Relaxed structures from a DFT study of Ge on Ga's site at the threading edge (a-type) dislocation in GaN (P63mc)

They can include metastable forms and reference structures, such as a clean host or a free molecule. Learned potentials proposed many of the starting structures, and made any amorphous part.

The defect in the dipole's cell (Ga339GeN340, net moment 1 μB), relaxed in r2SCAN:
680
Lattice="27.1054 0 -0.0001 1.511 27.6512 -0.0001 0 0 10.3674" pbc="T T T"
Ga 26.247 1.753 0
Ga 2.556 1.938 -0.001
Ga 4.121 4.735 0
Ga 7.866 4.753 0
Ga 17.975 9.807 0
Ga 21.073 9.772 0.001
Ga 24.164 9.848 0.002
Ga 14.909 9.937 -0.001
Ga 27.195 10.04 0.002
Ga 11.895 10.126 -0.001
Ga 19.521 12.55 0
Ga 22.578 12.565 0.003
Ga 16.489 12.681 -0.001
Ga 25.594 12.756 0.002
Ga 1.447 13.052 0
Ga 4.453 13.261 -0.001
Ga 18.03 15.398 0
Ga 24.037 15.433 0.012
Ga 26.992 15.762 0.004
Ga 12.075 15.859 0
Ga 2.901 15.969 0.003
Ga 9.045 16.011 0.001
Ga 5.971 16.052 0.001
Ga 19.588 18.072 0
Ga 25.371 18.501 -0.001
Ga 13.681 18.604 -0.001
Ga 1.289 18.683 0.003
Ga 10.614 18.745 0.001
Ga 4.385 18.794 0.003
Ga 7.506 18.814 0.002
Ga 18.629 21.15 0.004
Ga 23.423 21.114 0.005
Ga 15.47 21.306 0.002
Ga 26.609 21.357 0.008
Ga 2.696 21.495 0.003
Ga 9.107 21.545 0
Ga 12.299 21.454 -0.001
Ga 5.903 21.561 0.001
Ga 21.038 23.657 0.009
Ga 17.501 23.912 0.001
Ga 24.564 23.914 0.005
Ga 27.968 24.116 0.002
Ga 4.206 24.251 0
Ga 7.506 24.29 0
Ga 22.719 26.479 -0.001
Ga 15.933 26.666 0
Ga 26.144 26.665 0.002
Ga 2.448 26.85 0.001
Ga 12.547 26.845 0
Ga 5.836 26.999 -0.001
N 22.486 18.105 1.844
N 17.977 9.814 1.945
N 21.077 9.779 1.945
N 24.169 9.858 1.945
N 14.906 9.95 1.946
N 11.878 10.142 1.944
N 27.21 10.052 1.944
N 3.034 10.374 1.924
N 8.942 10.416 1.924
N 5.987 10.648 1.9
N 19.526 12.561 1.935
N 22.573 12.582 1.937
N 16.501 12.7 1.94
N 25.582 12.774 1.941
N 13.508 12.912 1.943
N 1.435 13.065 1.938
N 10.532 13.133 1.937
N 4.438 13.291 1.93
N 7.526 13.311 1.93
N 21.038 15.29 1.914
N 18.043 15.422 1.932
N 24.024 15.467 1.938
N 15.08 15.681 1.94
N 26.975 15.781 1.944
N 12.084 15.877 1.941
N 2.887 15.988 1.941
N 9.056 16.029 1.94
N 5.97 16.066 1.94
N 19.573 18.098 1.907
N 16.685 18.436 1.928
N 25.367 18.498 1.939
N 13.676 18.62 1.942
N 1.29 18.694 1.945
N 4.386 18.801 1.947
N 7.509 18.821 1.946
N 10.617 18.757 1.945
N 18.549 21.157 1.938
N 23.507 21.173 1.948
N 19.521 1.525 1.964
N 16.193 1.583 1.964
N 22.856 1.569 1.965
N 12.816 1.746 1.964
N 26.25 1.726 1.964
N 2.56 1.913 1.967
N 9.42 1.927 1.966
N 5.994 2.091 1.973
N 17.882 4.274 1.959
N 21.164 4.261 1.959
N 24.47 4.332 1.96
N 14.588 4.368 1.96
N 0.729 4.494 1.963
N 11.242 4.534 1.963
N 4.167 4.708 1.972
N 7.817 4.727 1.972
N 19.524 7.007 1.953
N 22.732 7.029 1.954
N 16.324 7.071 1.953
N 25.953 7.142 1.954
N 13.121 7.209 1.955
N 2.091 7.359 1.952
N 9.892 7.411 1.952
N 5.211 7.794 1.951
N 6.78 7.805 1.952
N 15.458 21.306 1.954
N 26.611 21.347 1.962
N 2.696 21.488 1.955
N 9.107 21.541 1.953
N 12.297 21.452 1.952
N 5.903 21.554 1.954
N 21.033 23.622 1.983
N 17.497 23.887 1.966
N 24.572 23.898 1.971
N 14.122 24.068 1.96
N 27.969 24.087 1.963
N 4.205 24.229 1.961
N 10.801 24.216 1.96
N 7.506 24.274 1.96
N 19.35 26.451 1.97
N 22.715 26.451 1.971
N 15.934 26.638 1.965
N 26.145 26.635 1.967
N 2.447 26.818 1.964
N 12.549 26.819 1.963
N 5.832 26.973 1.966
N 9.177 26.973 1.966
Ga 22.136 19.978 2.436
Ga 19.899 19.939 2.453
Ga 17.851 0.664 2.59
Ga 21.192 0.663 2.591
Ga 14.47 0.826 2.592
Ga 24.585 0.821 2.593
Ga 0.889 1.003 2.594
Ga 11.082 1.006 2.593
Ga 4.308 1.175 2.591
Ga 7.679 1.176 2.591
Ga 16.218 3.432 2.59
Ga 19.52 3.373 2.591
Ga 22.829 3.417 2.591
Ga 12.881 3.587 2.591
Ga 26.184 3.563 2.592
Ga 2.482 3.752 2.597
Ga 9.498 3.77 2.596
Ga 5.994 3.968 2.597
Ga 17.909 6.118 2.591
Ga 21.134 6.103 2.592
Ga 14.687 6.213 2.591
Ga 24.372 6.173 2.591
Ga 0.527 6.33 2.591
Ga 11.449 6.375 2.59
Ga 3.818 6.53 2.592
Ga 8.175 6.552 2.593
Ga 19.519 8.845 2.593
Ga 16.402 8.913 2.594
Ga 22.649 8.866 2.595
Ga 25.756 8.978 2.596
Ga 13.323 9.053 2.594
Ga 1.7 9.184 2.597
Ga 10.291 9.243 2.595
Ga 4.611 9.551 2.59
Ga 7.378 9.568 2.589
Ga 17.978 11.646 2.592
Ga 21.056 11.606 2.593
Ga 24.131 11.688 2.595
Ga 14.942 11.793 2.593
Ga 27.153 11.892 2.594
Ga 11.945 11.993 2.591
Ga 3.008 12.194 2.593
Ga 8.972 12.237 2.591
Ga 5.988 12.403 2.592
Ga 19.509 14.375 2.59
Ga 22.573 14.394 2.596
Ga 16.493 14.533 2.59
Ga 25.588 14.602 2.597
Ga 13.521 14.761 2.589
Ga 1.441 14.895 2.594
Ga 10.527 14.965 2.591
Ga 4.448 15.095 2.595
Ga 7.507 15.116 2.594
Ga 21.028 17.082 2.567
Ga 18.045 17.245 2.579
Ga 24.025 17.287 2.581
Ga 15.123 17.529 2.585
Ga 26.944 17.619 2.595
Ga 12.109 17.715 2.59
Ga 2.866 17.811 2.595
Ga 5.954 17.888 2.593
Ga 9.049 17.853 2.592
Ga 16.948 20.259 2.588
Ga 25.112 20.317 2.607
Ga 1.14 20.519 2.596
Ga 13.834 20.453 2.59
Ga 4.318 20.628 2.593
Ga 7.503 20.65 2.591
Ga 10.68 20.587 2.59
Ga 19.145 22.913 2.589
Ga 22.923 22.924 2.595
Ga 15.747 23.123 2.585
Ga 26.333 23.161 2.59
Ga 2.572 23.316 2.59
Ga 12.423 23.282 2.587
Ga 5.867 23.387 2.59
Ga 9.14 23.375 2.589
Ga 21.032 25.53 2.587
Ga 17.593 25.718 2.592
Ga 24.477 25.727 2.594
Ga 14.199 25.9 2.591
Ga 27.891 25.916 2.594
Ga 4.17 26.067 2.591
Ga 7.505 26.116 2.59
Ga 10.833 26.056 2.59
N 17.913 6.123 4.545
N 21.128 6.11 4.545
N 14.711 6.213 4.543
N 24.347 6.179 4.544
N 0.446 6.322 4.541
N 11.534 6.362 4.54
N 3.56 6.49 4.521
N 8.437 6.509 4.521
N 19.516 8.84 4.538
N 16.404 8.903 4.537
N 22.643 8.861 4.538
N 13.341 9.038 4.536
N 25.74 8.967 4.536
N 1.661 9.165 4.532
N 10.332 9.22 4.532
N 4.538 9.536 4.502
N 7.453 9.553 4.502
N 17.97 11.63 4.531
N 21.056 11.595 4.532
N 24.139 11.673 4.533
N 14.937 11.778 4.534
N 27.157 11.88 4.534
N 11.941 11.973 4.535
N 3.003 12.189 4.524
N 8.978 12.23 4.523
N 5.989 12.368 4.512
N 19.503 14.351 4.521
N 22.587 14.372 4.526
N 16.49 14.522 4.528
N 25.589 14.598 4.534
N 13.514 14.742 4.534
N 1.445 14.886 4.532
N 10.52 14.953 4.532
N 4.454 15.078 4.529
N 7.499 15.099 4.528
N 21.047 17.015 4.475
N 18.078 17.242 4.506
N 23.986 17.297 4.505
N 15.142 17.514 4.532
N 26.923 17.609 4.538
N 12.114 17.704 4.537
N 2.859 17.802 4.538
N 9.046 17.844 4.537
N 5.949 17.881 4.537
N 20.24 19.858 4.505
N 21.816 19.868 4.495
N 17.113 20.245 4.539
N 13.889 20.448 4.547
N 4.3 20.631 4.547
N 10.695 20.587 4.545
N 7.501 20.652 4.545
N 17.846 0.69 4.558
N 21.196 0.69 4.559
N 14.47 0.849 4.555
N 24.584 0.849 4.557
N 0.887 1.031 4.558
N 11.084 1.03 4.557
N 4.312 1.207 4.562
N 7.674 1.207 4.561
N 16.219 3.449 4.552
N 19.519 3.39 4.552
N 22.827 3.437 4.552
N 12.889 3.602 4.552
N 26.175 3.583 4.553
N 2.469 3.767 4.56
N 9.512 3.781 4.56
N 5.995 4.028 4.573
N 24.949 20.302 4.558
N 28.192 20.517 4.551
N 19.202 22.939 4.558
N 22.864 22.949 4.568
N 15.773 23.131 4.553
N 26.306 23.172 4.557
N 2.561 23.331 4.554
N 12.431 23.294 4.551
N 5.864 23.401 4.551
N 9.141 23.387 4.55
N 21.032 25.568 4.566
N 17.6 25.738 4.559
N 24.469 25.749 4.562
N 14.202 25.921 4.555
N 27.886 25.941 4.558
N 4.172 26.094 4.557
N 7.504 26.136 4.555
N 10.83 26.08 4.556
Ga 4.884 7.712 5.086
Ga 7.11 7.728 5.087
Ga 19.521 1.546 5.182
Ga 16.19 1.607 5.182
Ga 22.858 1.597 5.183
Ga 12.819 1.768 5.182
Ga 26.246 1.752 5.184
Ga 2.555 1.936 5.183
Ga 9.425 1.947 5.182
Ga 5.994 2.123 5.18
Ga 17.882 4.287 5.181
Ga 21.161 4.275 5.181
Ga 24.463 4.35 5.18
Ga 14.594 4.381 5.179
Ga 0.708 4.507 5.178
Ga 11.263 4.543 5.176
Ga 4.12 4.734 5.184
Ga 7.866 4.752 5.184
Ga 19.522 7.01 5.181
Ga 22.718 7.033 5.181
Ga 16.335 7.072 5.18
Ga 25.908 7.143 5.18
Ga 13.167 7.206 5.178
Ga 1.944 7.35 5.179
Ga 10.043 7.399 5.179
Ga 17.974 9.806 5.184
Ga 21.073 9.772 5.184
Ga 24.164 9.849 5.186
Ga 14.91 9.94 5.183
Ga 27.194 10.043 5.185
Ga 11.895 10.128 5.183
Ga 3.012 10.372 5.179
Ga 8.968 10.413 5.178
Ga 5.99 10.572 5.167
Ga 19.518 12.545 5.185
Ga 22.579 12.565 5.187
Ga 16.494 12.691 5.182
Ga 25.588 12.764 5.186
Ga 13.5 12.894 5.182
Ga 1.445 13.055 5.184
Ga 10.526 13.121 5.182
Ga 4.452 13.263 5.183
Ga 7.514 13.283 5.182
Ga 21.037 15.264 5.184
Ga 18.049 15.422 5.178
Ga 24.018 15.474 5.182
Ga 15.076 15.663 5.181
Ga 26.983 15.767 5.186
Ga 12.078 15.861 5.184
Ga 2.897 15.971 5.187
Ga 9.046 16.012 5.185
Ga 5.97 16.053 5.185
Ga 19.647 18.097 5.154
Ga 22.411 18.128 5.176
Ga 16.728 18.415 5.185
Ga 25.329 18.479 5.193
Ga 13.696 18.603 5.184
Ga 1.275 18.683 5.19
Ga 10.62 18.745 5.186
Ga 4.38 18.794 5.187
Ga 7.506 18.814 5.186
Ga 18.84 21.108 5.167
Ga 23.203 21.12 5.196
Ga 15.56 21.288 5.177
Ga 26.513 21.337 5.184
Ga 12.328 21.449 5.182
Ga 2.664 21.491 5.185
Ga 9.114 21.543 5.183
Ga 5.895 21.559 5.184
Ga 21.032 23.688 5.193
Ga 17.519 23.892 5.188
Ga 24.548 23.907 5.193
Ga 14.136 24.078 5.182
Ga 27.954 24.103 5.186
Ga 4.2 24.246 5.184
Ga 10.804 24.23 5.182
Ga 7.506 24.287 5.183
Ga 19.346 26.484 5.183
Ga 22.719 26.485 5.184
Ga 15.938 26.66 5.184
Ga 26.14 26.662 5.187
Ga 2.444 26.844 5.185
Ga 12.55 26.84 5.183
Ga 5.835 26.996 5.183
Ga 9.174 26.995 5.182
N 19.521 1.524 7.147
N 16.193 1.583 7.148
N 22.856 1.569 7.149
N 12.817 1.746 7.147
N 26.249 1.725 7.148
N 17.883 4.274 7.143
N 21.164 4.261 7.143
N 24.47 4.332 7.144
N 14.588 4.368 7.144
N 0.728 4.494 7.147
N 11.242 4.534 7.147
N 19.524 7.007 7.137
N 22.732 7.029 7.137
N 16.324 7.071 7.137
N 25.953 7.142 7.138
N 13.121 7.209 7.138
N 2.091 7.359 7.136
N 9.892 7.411 7.136
N 5.211 7.794 7.134
N 6.78 7.805 7.135
N 17.977 9.815 7.129
N 21.077 9.779 7.129
N 24.169 9.858 7.129
N 14.906 9.95 7.129
N 11.878 10.142 7.128
N 27.209 10.052 7.127
N 3.034 10.373 7.108
N 8.942 10.416 7.107
N 5.987 10.648 7.084
N 19.526 12.561 7.12
N 22.573 12.583 7.122
N 16.501 12.7 7.122
N 25.581 12.775 7.125
N 13.508 12.912 7.127
N 1.436 13.065 7.122
N 10.532 13.133 7.121
N 4.438 13.291 7.114
N 7.526 13.312 7.113
N 21.037 15.297 7.111
N 18.042 15.424 7.109
N 24.025 15.477 7.118
N 15.079 15.682 7.124
N 26.977 15.781 7.127
N 12.085 15.877 7.125
N 2.888 15.988 7.124
N 9.056 16.029 7.124
N 5.97 16.067 7.124
N 19.574 18.092 7.061
N 22.481 18.129 7.083
N 16.688 18.438 7.122
N 25.366 18.493 7.132
N 13.677 18.62 7.126
N 1.29 18.694 7.13
N 4.386 18.801 7.13
N 7.509 18.82 7.13
N 10.618 18.757 7.129
N 23.443 21.148 7.121
N 18.578 21.15 7.082
N 15.467 21.306 7.121
N 26.597 21.346 7.127
N 2.691 21.487 7.135
N 9.108 21.541 7.135
N 12.3 21.452 7.132
N 5.902 21.554 7.136
N 14.123 24.067 7.143
N 27.967 24.085 7.146
N 4.204 24.228 7.144
N 10.801 24.216 7.143
N 7.506 24.273 7.143
N 15.935 26.637 7.148
N 2.446 26.817 7.148
N 12.549 26.819 7.146
N 5.832 26.972 7.149
N 9.177 26.973 7.149
N 2.56 1.912 7.15
N 9.42 1.927 7.15
N 5.994 2.09 7.157
N 4.167 4.707 7.155
N 7.817 4.726 7.156
N 21.029 23.622 7.171
N 17.499 23.882 7.152
N 24.567 23.889 7.156
N 22.714 26.45 7.156
N 19.35 26.451 7.155
N 26.143 26.633 7.15
Ga 21.036 17.099 7.736
Ga 19.877 19.915 7.713
Ga 17.851 0.663 7.774
Ga 21.191 0.661 7.775
Ga 14.47 0.825 7.775
Ga 24.585 0.82 7.777
Ga 0.889 1.002 7.777
Ga 11.082 1.006 7.776
Ga 4.308 1.174 7.774
Ga 7.679 1.176 7.774
Ga 16.218 3.432 7.774
Ga 19.52 3.373 7.775
Ga 22.829 3.416 7.775
Ga 12.881 3.587 7.775
Ga 26.183 3.563 7.776
Ga 2.482 3.752 7.78
Ga 9.498 3.77 7.779
Ga 5.994 3.968 7.78
Ga 17.909 6.118 7.775
Ga 21.134 6.103 7.775
Ga 14.687 6.213 7.774
Ga 24.372 6.173 7.775
Ga 0.527 6.33 7.774
Ga 11.449 6.375 7.773
Ga 3.817 6.53 7.775
Ga 8.175 6.552 7.776
Ga 19.519 8.845 7.777
Ga 16.402 8.913 7.777
Ga 22.649 8.866 7.778
Ga 25.756 8.978 7.78
Ga 13.323 9.053 7.778
Ga 1.7 9.184 7.78
Ga 10.291 9.243 7.779
Ga 4.611 9.55 7.773
Ga 7.377 9.568 7.772
Ga 17.978 11.647 7.776
Ga 21.057 11.607 7.776
Ga 24.132 11.688 7.778
Ga 14.943 11.794 7.775
Ga 27.153 11.893 7.776
Ga 11.945 11.993 7.775
Ga 3.008 12.194 7.776
Ga 8.972 12.237 7.775
Ga 5.988 12.403 7.775
Ga 19.506 14.378 7.769
Ga 22.577 14.398 7.772
Ga 16.493 14.534 7.771
Ga 25.587 14.605 7.773
Ga 13.52 14.762 7.773
Ga 1.442 14.895 7.777
Ga 10.527 14.965 7.775
Ga 4.449 15.095 7.778
Ga 7.507 15.116 7.777
Ga 18.055 17.246 7.762
Ga 24.01 17.295 7.762
Ga 15.123 17.53 7.772
Ga 26.945 17.617 7.777
Ga 12.109 17.715 7.774
Ga 2.866 17.811 7.778
Ga 5.954 17.888 7.777
Ga 9.05 17.853 7.776
Ga 22.147 19.926 7.811
Ga 16.958 20.27 7.763
Ga 25.099 20.321 7.773
Ga 1.133 20.521 7.772
Ga 13.839 20.454 7.765
Ga 4.316 20.629 7.773
Ga 7.503 20.65 7.773
Ga 10.681 20.588 7.771
Ga 19.144 22.897 7.776
Ga 22.917 22.909 7.788
Ga 15.745 23.121 7.767
Ga 26.332 23.157 7.774
Ga 2.571 23.315 7.773
Ga 12.423 23.282 7.77
Ga 5.867 23.387 7.773
Ga 9.14 23.374 7.772
Ga 21.031 25.525 7.775
Ga 17.594 25.715 7.772
Ga 24.475 25.721 7.776
Ga 14.199 25.9 7.773
Ga 27.89 25.914 7.776
Ga 4.17 26.067 7.774
Ga 7.505 26.115 7.773
Ga 10.833 26.056 7.773
N 19.602 19.77 9.595
N 17.848 0.686 9.742
N 21.195 0.686 9.743
N 14.469 0.854 9.739
N 24.585 0.851 9.74
N 0.888 1.035 9.741
N 11.082 1.034 9.74
N 4.313 1.21 9.745
N 7.674 1.209 9.745
N 16.219 3.449 9.736
N 19.52 3.389 9.736
N 22.827 3.436 9.736
N 12.889 3.603 9.736
N 26.175 3.584 9.736
N 2.469 3.768 9.744
N 9.511 3.782 9.744
N 17.913 6.122 9.728
N 21.127 6.109 9.729
N 14.712 6.213 9.727
N 24.347 6.179 9.728
N 0.446 6.322 9.724
N 11.534 6.362 9.724
N 3.56 6.489 9.704
N 8.437 6.51 9.705
N 19.517 8.841 9.721
N 16.405 8.903 9.721
N 22.642 8.861 9.722
N 13.34 9.035 9.72
N 25.74 8.967 9.72
N 1.662 9.163 9.715
N 10.332 9.219 9.716
N 4.539 9.535 9.685
N 7.453 9.552 9.685
N 17.972 11.633 9.716
N 21.056 11.596 9.716
N 24.139 11.674 9.717
N 14.933 11.771 9.717
N 27.161 11.875 9.717
N 11.94 11.971 9.718
N 3.006 12.187 9.707
N 8.978 12.229 9.707
N 5.99 12.367 9.695
N 19.508 14.365 9.703
N 22.589 14.376 9.705
N 16.477 14.505 9.709
N 25.603 14.587 9.713
N 13.508 14.738 9.717
N 1.451 14.881 9.716
N 10.518 14.951 9.715
N 4.456 15.076 9.712
N 7.499 15.098 9.712
N 21.086 17.074 9.697
N 18.046 17.196 9.693
N 24 17.266 9.725
N 15.121 17.505 9.715
N 26.938 17.598 9.72
N 12.104 17.701 9.72
N 2.868 17.798 9.721
N 9.043 17.842 9.72
N 5.952 17.879 9.72
N 22.305 19.778 9.732
N 16.947 20.263 9.718
N 25.136 20.325 9.723
N 13.834 20.449 9.724
N 1.146 20.519 9.728
N 4.319 20.631 9.728
N 10.678 20.586 9.727
N 7.502 20.652 9.727
N 19.163 22.938 9.749
N 15.75 23.142 9.739
N 26.332 23.186 9.743
N 2.572 23.336 9.738
N 12.422 23.298 9.735
N 5.867 23.403 9.735
N 9.139 23.389 9.734
N 17.593 25.749 9.74
N 24.475 25.754 9.743
N 14.197 25.929 9.738
N 27.892 25.951 9.74
N 4.174 26.098 9.74
N 7.505 26.139 9.738
N 10.828 26.083 9.739
N 5.995 4.029 9.756
N 22.902 22.928 9.757
N 21.034 25.549 9.753
Ga 4.884 7.711 10.269
Ga 7.11 7.728 10.271
Ge 22.474 18.122 10.348
Ga 19.521 1.544 10.366
Ga 16.191 1.606 10.365
Ga 22.857 1.595 10.366
Ga 12.818 1.77 10.366
Ga 9.425 1.949 10.366
Ga 5.994 2.124 10.364
Ga 17.883 4.287 10.364
Ga 21.161 4.275 10.365
Ga 24.463 4.349 10.364
Ga 14.594 4.381 10.362
Ga 0.709 4.508 10.361
Ga 11.263 4.544 10.36
Ga 19.522 7.01 10.365
Ga 22.718 7.033 10.365
Ga 16.336 7.072 10.364
Ga 25.908 7.143 10.363
Ga 13.167 7.205 10.361
Ga 1.945 7.349 10.363
Ga 10.042 7.399 10.363
Ga 3.013 10.371 10.363
Ga 8.968 10.412 10.362
Ga 5.99 10.571 10.351
Ga 13.498 12.891 10.365
Ga 10.525 13.12 10.366
Ga 7.514 13.282 10.366
Ga 21.045 15.267 10.366
Ga 15.07 15.658 10.363
Ga 16.704 18.414 10.352
Ga 14.123 24.091 10.366
Ga 10.799 24.234 10.366
Ga 19.347 26.477 10.365
Ga 9.173 26.997 10.366
